Relaxed structures: In0.5625Al0.0625Ga0.375As/In0.5Al0.5As0.0625P0.9375 on InP(001)

Each layer is strained to the substrate's lattice, and an alloy is one quasirandom cell.

A superlattice of the two layers (Al14As26Ga7In27P22), relaxed in r2SCAN:
96
Lattice="8.3226 0 0 0 8.3226 0 0 0 34.0754" pbc="T T T"
In 8.312 0.046 0.731
Al 4.17 4.132 0.731
In 8.3 4.132 0.713
In 4.163 0.041 0.751
As 2.17 4.161 2.128
As 6.144 4.057 2.197
As 6.244 0.11 2.342
As 2.07 8.32 2.293
Ga 6.227 2.142 3.731
In 6.227 6.191 3.732
In 2.089 2.141 3.761
In 2.089 6.178 3.765
As 4.273 2.179 5.212
As 8.207 2.187 5.193
As 4.169 6.142 5.329
As 8.31 6.137 5.308
In 4.2 0.035 6.708
In 8.276 0.035 6.712
Ga 4.201 4.123 6.708
Ga 8.28 4.125 6.702
As 2.08 4.056 8.017
As 6.241 4.156 8.134
As 2.087 0.103 8.21
As 6.228 8.317 8.325
Ga 2.094 2.135 9.553
Ga 6.229 2.126 9.571
In 2.1 6.188 9.572
Ga 6.229 6.188 9.583
As 0.001 2.109 10.878
As 4.162 2.192 10.948
As 8.217 6.227 10.99
As 4.274 6.135 11.062
In 4.203 0.039 12.469
In 8.275 0.045 12.482
Al 4.199 4.126 12.468
In 8.284 4.128 12.515
As 2.2 4.159 13.869
As 6.12 4.051 13.997
As 2.081 8.316 13.975
As 6.234 0.106 14.118
In 2.12 2.111 15.483
Ga 6.197 2.122 15.514
In 2.124 6.202 15.489
In 6.2 6.199 15.514
As 8.231 2.202 16.896
As 4.252 2.084 17.023
As 0.014 6.121 17.013
As 4.15 6.233 17.137
Al 4.208 0.027 18.401
In 8.294 0.034 18.376
Al 0 4.124 18.413
Al 4.164 4.126 18.418
P 6.242 4.157 19.638
P 2.083 4.041 19.678
As 2.193 0.109 19.797
P 6.138 8.321 19.756
In 2.113 6.162 21.149
In 6.203 2.118 21.16
Al 2.109 2.159 21.155
In 6.204 6.2 21.16
P 0.111 2.092 22.445
P 4.04 2.206 22.562
P 0.002 6.239 22.56
P 4.155 6.129 22.677
In 0.047 0.04 23.959
In 4.119 0.039 23.964
In 0.039 4.129 23.971
Al 4.129 4.132 23.971
P 6.135 4.043 25.258
P 6.246 0.109 25.372
P 2.196 4.159 25.385
P 2.082 0 25.499
Al 6.213 2.116 26.646
Al 2.113 2.111 26.666
Al 2.114 6.209 26.676
In 6.209 6.199 26.653
P -0.001 2.2 27.843
P 4.166 2.087 27.952
P 0.108 6.126 27.954
P 4.053 6.233 28.064
In 0.009 0.033 29.235
Al 4.167 0.029 29.233
Al 0.035 4.128 29.251
Al 4.131 4.129 29.26
P 6.243 4.163 30.422
P 6.133 8.32 30.537
P 2.084 4.049 30.566
As 2.202 0.107 30.69
In 6.204 2.118 31.944
Al 2.111 2.161 32.029
In 2.115 6.165 32.033
In 6.203 6.204 31.951
P 0.079 2.088 33.275
P 4.077 2.203 33.404
P 8.29 6.25 33.392
P 4.195 6.135 33.521
